Relaxed structures from a DFT study of CoSi2 (Fm-3m); fluorite-type structure, in uniaxial strain normal to (111)

They can include metastable forms, forms that only their symmetry keeps from distorting, and reference structures, such as a clean host or a free molecule. Many lattices were held, and may come from another functional.

The crystal (CoSi2), relaxed in r2SCAN with its uniaxial tensile strain held at 1.2% and no other strain:
{"group": "R-3m", "cell": {"a": 3.757, "c": 9.312}, "sites": [["Co", "3a", 0, 0, 0], ["Si", "6c", 0, 0, 0.2488]]}

The crystal (CoSi2), relaxed in r2SCAN with its uniaxial tensile strain held at 3% and no other strain:
{"group": "R-3m", "cell": {"a": 3.757, "c": 9.478}, "sites": [["Co", "3a", 0, 0, 0], ["Si", "6c", 0, 0, 0.2469]]}

The crystal (CoSi2), relaxed in r2SCAN with its uniaxial tensile strain held at 6% and no other strain:
{"group": "R-3m", "cell": {"a": 3.757, "c": 9.754}, "sites": [["Co", "3a", 0, 0, 0], ["Si", "6c", 0, 0, 0.2439]]}

The crystal (CoSi2), relaxed in r2SCAN with its uniaxial tensile strain held at 9% and no other strain:
{"group": "R-3m", "cell": {"a": 3.757, "c": 10.03}, "sites": [["Co", "3a", 0, 0, 0], ["Si", "6c", 0, 0, 0.2401]]}

The crystal (CoSi2), relaxed in r2SCAN with its uniaxial tensile strain held at 12% and no other strain:
{"group": "R-3m", "cell": {"a": 3.757, "c": 10.306}, "sites": [["Co", "3a", 0, 0, 0], ["Si", "6c", 0, 0, 0.2354]]}

The crystal (CoSi2), relaxed in r2SCAN with its uniaxial tensile strain held at 15% and no other strain:
{"group": "R-3m", "cell": {"a": 3.757, "c": 10.582}, "sites": [["Co", "3a", 0, 0, 0], ["Si", "6c", 0, 0, 0.2333]]}

The crystal (CoSi2), relaxed in r2SCAN with its uniaxial tensile strain held at 10.5% and no other strain:
{"group": "R-3m", "cell": {"a": 3.757, "c": 10.168}, "sites": [["Co", "3a", 0, 0, 0], ["Si", "6c", 0, 0, 0.2379]]}

The crystal (CoSi2), relaxed in r2SCAN with its uniaxial tensile strain held at 11.25% and no other strain:
{"group": "R-3m", "cell": {"a": 3.757, "c": 10.237}, "sites": [["Co", "3a", 0, 0, 0], ["Si", "6c", 0, 0, 0.2367]]}

The crystal (CoSi2), relaxed in r2SCAN with its uniaxial tensile strain held at 18% and no other strain:
{"group": "R-3m", "cell": {"a": 3.757, "c": 10.858}, "sites": [["Co", "3a", 0, 0, 0], ["Si", "6c", 0, 0, 0.2317]]}

The crystal (CoSi2), relaxed in r2SCAN with its uniaxial tensile strain held at 21% and no other strain:
{"group": "R-3m", "cell": {"a": 3.757, "c": 11.134}, "sites": [["Co", "3a", 0, 0, 0], ["Si", "6c", 0, 0, 0.2302]]}

The crystal (CoSi2), relaxed in r2SCAN with its uniaxial tensile strain held at 24% and no other strain:
{"group": "R-3m", "cell": {"a": 3.757, "c": 11.41}, "sites": [["Co", "3a", 0, 0, 0], ["Si", "6c", 0, 0, 0.2294]]}

The crystal (CoSi2), relaxed in r2SCAN with its uniaxial tensile strain held at 27% and no other strain:
{"group": "R-3m", "cell": {"a": 3.757, "c": 11.686}, "sites": [["Co", "3a", 0, 0, 0], ["Si", "6c", 0, 0, 0.2286]]}

The crystal (CoSi2), relaxed in r2SCAN with its uniaxial tensile strain held at 30% and no other strain:
{"group": "R-3m", "cell": {"a": 3.757, "c": 11.963}, "sites": [["Co", "3a", 0, 0, 0], ["Si", "6c", 0, 0, 0.2279]]}

The crystal (CoSi2), relaxed in r2SCAN with its uniaxial tensile strain held at 33% and no other strain:
{"group": "R-3m", "cell": {"a": 3.757, "c": 12.239}, "sites": [["Co", "3a", 0, 0, 0], ["Si", "6c", 0, 0, 0.2272]]}

The crystal (CoSi2), relaxed in r2SCAN with its uniaxial tensile strain held at 36% and no other strain:
{"group": "R-3m", "cell": {"a": 3.757, "c": 12.515}, "sites": [["Co", "3a", 0, 0, 0], ["Si", "6c", 0, 0, 0.2267]]}

The crystal (CoSi2), relaxed in r2SCAN with its uniaxial tensile strain held at 39% and no other strain:
{"group": "R-3m", "cell": {"a": 3.757, "c": 12.791}, "sites": [["Co", "3a", 0, 0, 0], ["Si", "6c", 0, 0, 0.2264]]}

The crystal (CoSi2), relaxed in r2SCAN with its uniaxial tensile strain held at 42% and no other strain:
{"group": "R-3m", "cell": {"a": 3.757, "c": 13.067}, "sites": [["Co", "3a", 0, 0, 0], ["Si", "6c", 0, 0, 0.2262]]}

The crystal (CoSi2), relaxed in r2SCAN with its uniaxial tensile strain held at 45% and no other strain:
{"group": "R-3m", "cell": {"a": 3.757, "c": 13.343}, "sites": [["Co", "3a", 0, 0, 0], ["Si", "6c", 0, 0, 0.2264]]}

The crystal (CoSi2), relaxed in r2SCAN with its uniaxial tensile strain held at 37.5% and no other strain:
{"group": "R-3m", "cell": {"a": 3.757, "c": 12.653}, "sites": [["Co", "3a", 0, 0, 0], ["Si", "6c", 0, 0, 0.2265]]}

The crystal (CoSi2), relaxed in r2SCAN with its uniaxial tensile strain held at 38.25% and no other strain:
{"group": "R-3m", "cell": {"a": 3.757, "c": 12.722}, "sites": [["Co", "3a", 0, 0, 0], ["Si", "6c", 0, 0, 0.2264]]}

The crystal (CoSi2), relaxed in r2SCAN with its uniaxial tensile strain held at 36.75% and no other strain:
{"group": "R-3m", "cell": {"a": 3.757, "c": 12.584}, "sites": [["Co", "3a", 0, 0, 0], ["Si", "6c", 0, 0, 0.2266]]}

The crystal (CoSi2), relaxed in r2SCAN with its uniaxial tensile strain held at 34.5% and no other strain:
{"group": "R-3m", "cell": {"a": 3.757, "c": 12.377}, "sites": [["Co", "3a", 0, 0, 0], ["Si", "6c", 0, 0, 0.227]]}

The crystal (CoSi2), relaxed in r2SCAN with its uniaxial tensile strain held at 35.25% and no other strain:
{"group": "R-3m", "cell": {"a": 3.757, "c": 12.446}, "sites": [["Co", "3a", 0, 0, 0], ["Si", "6c", 0, 0, 0.2268]]}

The crystal (CoSi2), relaxed in r2SCAN with its uniaxial tensile strain held at 33.75% and no other strain:
{"group": "R-3m", "cell": {"a": 3.757, "c": 12.308}, "sites": [["Co", "3a", 0, 0, 0], ["Si", "6c", 0, 0, 0.2271]]}

The crystal (CoSi2), relaxed in PBEsol with its uniaxial tensile strain held at 1.2% and no other strain:
{"group": "R-3m", "cell": {"a": 3.758, "c": 9.316}, "sites": [["Co", "3a", 0, 0, 0], ["Si", "6c", 0, 0, 0.2488]]}

The crystal (CoSi2), relaxed in PBEsol with its uniaxial tensile strain held at 3% and no other strain:
{"group": "R-3m", "cell": {"a": 3.758, "c": 9.482}, "sites": [["Co", "3a", 0, 0, 0], ["Si", "6c", 0, 0, 0.2471]]}

The crystal (CoSi2), relaxed in PBEsol with its uniaxial tensile strain held at 6% and no other strain:
{"group": "R-3m", "cell": {"a": 3.758, "c": 9.758}, "sites": [["Co", "3a", 0, 0, 0], ["Si", "6c", 0, 0, 0.2444]]}

The crystal (CoSi2), relaxed in PBEsol with its uniaxial tensile strain held at 9% and no other strain:
{"group": "R-3m", "cell": {"a": 3.758, "c": 10.034}, "sites": [["Co", "3a", 0, 0, 0], ["Si", "6c", 0, 0, 0.2411]]}

The crystal (CoSi2), relaxed in PBEsol with its uniaxial tensile strain held at 12% and no other strain:
{"group": "R-3m", "cell": {"a": 3.758, "c": 10.31}, "sites": [["Co", "3a", 0, 0, 0], ["Si", "6c", 0, 0, 0.2378]]}

The crystal (CoSi2), relaxed in PBEsol with its uniaxial tensile strain held at 15% and no other strain:
{"group": "R-3m", "cell": {"a": 3.758, "c": 10.586}, "sites": [["Co", "3a", 0, 0, 0], ["Si", "6c", 0, 0, 0.2359]]}

The crystal (CoSi2), relaxed in PBEsol with its uniaxial tensile strain held at 18% and no other strain:
{"group": "R-3m", "cell": {"a": 3.758, "c": 10.863}, "sites": [["Co", "3a", 0, 0, 0], ["Si", "6c", 0, 0, 0.2351]]}

The crystal (CoSi2), relaxed in PBEsol with its uniaxial tensile strain held at 21% and no other strain:
{"group": "R-3m", "cell": {"a": 3.758, "c": 11.139}, "sites": [["Co", "3a", 0, 0, 0], ["Si", "6c", 0, 0, 0.2355]]}

The crystal (CoSi2), relaxed in PBEsol with its uniaxial tensile strain held at 27% and no other strain:
{"group": "R-3m", "cell": {"a": 3.758, "c": 11.691}, "sites": [["Co", "3a", 0, 0, 0], ["Si", "6c", 0, 0, 0.2425]]}

The crystal (CoSi2), relaxed in PBEsol with its uniaxial tensile strain held at 30% and no other strain:
{"group": "R-3m", "cell": {"a": 3.758, "c": 11.967}, "sites": [["Co", "3a", 0, 0, 0], ["Si", "6c", 0, 0, 0.2541]]}

The crystal (CoSi2), relaxed in PBEsol with its uniaxial tensile strain held at 24% and no other strain:
{"group": "R-3m", "cell": {"a": 3.758, "c": 11.415}, "sites": [["Co", "3a", 0, 0, 0], ["Si", "6c", 0, 0, 0.2377]]}

The crystal (CoSi2), relaxed in RPBE with its uniaxial tensile strain held at 1.2% and no other strain:
{"group": "R-3m", "cell": {"a": 3.808, "c": 9.441}, "sites": [["Co", "3a", 0, 0, 0], ["Si", "6c", 0, 0, 0.2487]]}

The crystal (CoSi2), relaxed in RPBE with its uniaxial tensile strain held at 3% and no other strain:
{"group": "R-3m", "cell": {"a": 3.808, "c": 9.609}, "sites": [["Co", "3a", 0, 0, 0], ["Si", "6c", 0, 0, 0.2469]]}

The crystal (CoSi2), relaxed in RPBE with its uniaxial tensile strain held at 6% and no other strain:
{"group": "R-3m", "cell": {"a": 3.808, "c": 9.888}, "sites": [["Co", "3a", 0, 0, 0], ["Si", "6c", 0, 0, 0.2437]]}

The crystal (CoSi2), relaxed in RPBE with its uniaxial tensile strain held at 9% and no other strain:
{"group": "R-3m", "cell": {"a": 3.808, "c": 10.168}, "sites": [["Co", "3a", 0, 0, 0], ["Si", "6c", 0, 0, 0.2396]]}

The crystal (CoSi2), relaxed in RPBE with its uniaxial tensile strain held at 12% and no other strain:
{"group": "R-3m", "cell": {"a": 3.808, "c": 10.448}, "sites": [["Co", "3a", 0, 0, 0], ["Si", "6c", 0, 0, 0.2361]]}

The crystal (CoSi2), relaxed in RPBE with its uniaxial tensile strain held at 15% and no other strain:
{"group": "R-3m", "cell": {"a": 3.808, "c": 10.728}, "sites": [["Co", "3a", 0, 0, 0], ["Si", "6c", 0, 0, 0.234]]}

The crystal (CoSi2), relaxed in RPBE with its uniaxial tensile strain held at 18% and no other strain:
{"group": "R-3m", "cell": {"a": 3.808, "c": 11.008}, "sites": [["Co", "3a", 0, 0, 0], ["Si", "6c", 0, 0, 0.2325]]}

The crystal (CoSi2), relaxed in RPBE with its uniaxial tensile strain held at 21% and no other strain:
{"group": "R-3m", "cell": {"a": 3.808, "c": 11.288}, "sites": [["Co", "3a", 0, 0, 0], ["Si", "6c", 0, 0, 0.2314]]}

The crystal (CoSi2), relaxed in RPBE with its uniaxial tensile strain held at 24% and no other strain:
{"group": "R-3m", "cell": {"a": 3.808, "c": 11.568}, "sites": [["Co", "3a", 0, 0, 0], ["Si", "6c", 0, 0, 0.2312]]}

The crystal (CoSi2), relaxed in RPBE with its uniaxial tensile strain held at 27% and no other strain:
{"group": "R-3m", "cell": {"a": 3.808, "c": 11.847}, "sites": [["Co", "3a", 0, 0, 0], ["Si", "6c", 0, 0, 0.2311]]}

The crystal (CoSi2), relaxed in RPBE with its uniaxial tensile strain held at 30% and no other strain:
{"group": "R-3m", "cell": {"a": 3.808, "c": 12.127}, "sites": [["Co", "3a", 0, 0, 0], ["Si", "6c", 0, 0, 0.2553]]}

The crystal (CoSi2), relaxed in RPBE with its uniaxial tensile strain held at 29.25% and no other strain:
{"group": "R-3m", "cell": {"a": 3.808, "c": 12.057}, "sites": [["Co", "3a", 0, 0, 0], ["Si", "6c", 0, 0, 0.237]]}

The crystal (CoSi2), relaxed in RPBE with its uniaxial tensile strain held at 28.5% and no other strain:
{"group": "R-3m", "cell": {"a": 3.808, "c": 11.987}, "sites": [["Co", "3a", 0, 0, 0], ["Si", "6c", 0, 0, 0.2348]]}
